Relaxed crystal structures

K5LiO2S (P4/mmm), relaxed in r2SCAN+rVV10:
{"group": "P4/mmm", "cell": {"a": 5.102, "c": 8.929}, "sites": [["K", "1a", 0, 0, 0], ["K", "4i", 0, 0.5, 0.2404], ["Li", "1b", 0, 0, 0.5], ["O", "2g", 0, 0, 0.3024], ["S", "1c", 0.5, 0.5, 0]]}

K5Au2AsO4 (P-42m), relaxed in r2SCAN+rVV10:
{"group": "P-42m", "cell": {"a": 5.446, "c": 9.27}, "sites": [["As", "1a", 0, 0, 0], ["K", "1d", 0.5, 0.5, 0], ["K", "4m", 0, 0.5, 0.2863], ["Au", "1b", 0.5, 0.5, 0.5], ["Au", "1c", 0, 0, 0.5], ["O", "4n", 0.1808, 0.1808, 0.1053]]}

K3AuSO4 (P-43m), relaxed in r2SCAN+rVV10:
{"group": "P-43m", "cell": {"a": 5.821}, "sites": [["S", "1a", 0, 0, 0], ["Au", "1b", 0.5, 0.5, 0.5], ["K", "3c", 0, 0.5, 0.5], ["O", "4e", 0.1484, 0.1484, 0.1484]]}

K6Au2SiO4 (F-43m), relaxed in r2SCAN+rVV10:
{"group": "F-43m", "cell": {"a": 10.853}, "sites": [["Au", "4a", 0, 0, 0], ["Si", "4b", 0.5, 0.5, 0.5], ["Au", "4c", 0.25, 0.25, 0.25], ["O", "16e", 0.5888, 0.5888, 0.5888], ["K", "24g", 0.5194, 0.25, 0.25]]}

K6SiO4Br2 (F-43m), relaxed in r2SCAN+rVV10:
{"group": "F-43m", "cell": {"a": 10.852}, "sites": [["Br", "4a", 0, 0, 0], ["Si", "4b", 0.5, 0.5, 0.5], ["Br", "4c", 0.25, 0.25, 0.25], ["O", "16e", 0.5888, 0.5888, 0.5888], ["K", "24g", 0.5195, 0.25, 0.25]]}

K4AuBO3 (P-6m2), relaxed in r2SCAN+rVV10:
{"group": "P-6m2", "cell": {"a": 5.836, "c": 6.294}, "sites": [["B", "1a", 0, 0, 0], ["K", "1b", 0, 0, 0.5], ["K", "1c", "1/3", "2/3", 0], ["Au", "1d", "1/3", "2/3", 0.5], ["K", "2i", "2/3", "1/3", 0.2391], ["O", "3j", 0.8631, 0.1369, 0]]}
